Trigonal CaSiCl6 from first principles

This crystal was modelled from CaSiF6 (R-3; itself a constructed crystal) by replacing F by Cl.

How was it computed?
VASP relaxed the cell in HSE06, with PBE PAW potentials (Si, Cl, Ca_sv), a 520 eV cutoff, Gaussian smearing of 0.02 eV, 25% exact exchange screened at 0.2 1/Å, and energies, forces and stresses corrected to twice the k-points along each axis by r2SCAN's change. A copy was also relaxed with r2SCAN (VASP) and the machine-learned potential PET-MAD-S 1.6.

Computing times, on virtual CPUs of a shared Intel Xeon server
Method | k-points | One run
HSE06 (VASP) | 3×3×3 | 5.2 min on 2 CPUs
r2SCAN (VASP) | 4×4×4 | 4.2 min on 1 CPU
M08-SO (VASP) | 3×3×3 | 14 min on 2 CPUs
PET-MAD-S 1.6 | n/a | under 1 s on 1 CPU
One run is the wall time to compute the 8-atom cell from scratch, at fixed geometry with those k-points, plus any analysis of its bands, orbitals and charges, which differs between methods. Semilocal runs correct the energies, forces and stresses of HSE06 (VASP) for a coarse k-mesh, and a single run's time leaves them out.

The HSE06 k-mesh is coarse, which can put its gap about 0.05 eV off.

Where are the atoms?
The crystal is trigonal (R-3). Its primitive cell in POSCAR format:
CaSiCl6
1.0
3.1354 1.8102 5.6936
-3.1354 1.8102 5.6936
0 -3.6204 5.6936
Cl Si Ca
6 1 1
Direct
0.7069 0.1292 0.4412
0.2931 0.8708 0.5588
0.1292 0.4412 0.7069
0.8708 0.5588 0.2931
0.4412 0.7069 0.1292
0.5588 0.2931 0.8708
0.5 0.5 0.5
0 0 0

What is known of its stability?
At 0 K, PET-MAD-S 1.6 finds no imaginary vibration in a supercell of 64 atoms.

What does the calculation predict?
Band gap (eV): HSE06 gives 4.91, r2SCAN gives 3.91
Formation energy (eV/atom): HSE06 gives −1.542, r2SCAN gives −1.685, PET-MAD-S 1.6 gives −1.708
Volume per atom (Å³): HSE06 gives 24.24, r2SCAN gives 23.67, PET-MAD-S 1.6 gives 23.64
Bulk modulus (GPa): PET-MAD-S 1.6 gives 28

In HSE06 the gap is indirect. M08-SO typically makes a semiconductor's gap 1.7 eV too wide. The hybrid M08-SO in the program VASP disagrees on the band gap, giving 7.78 eV.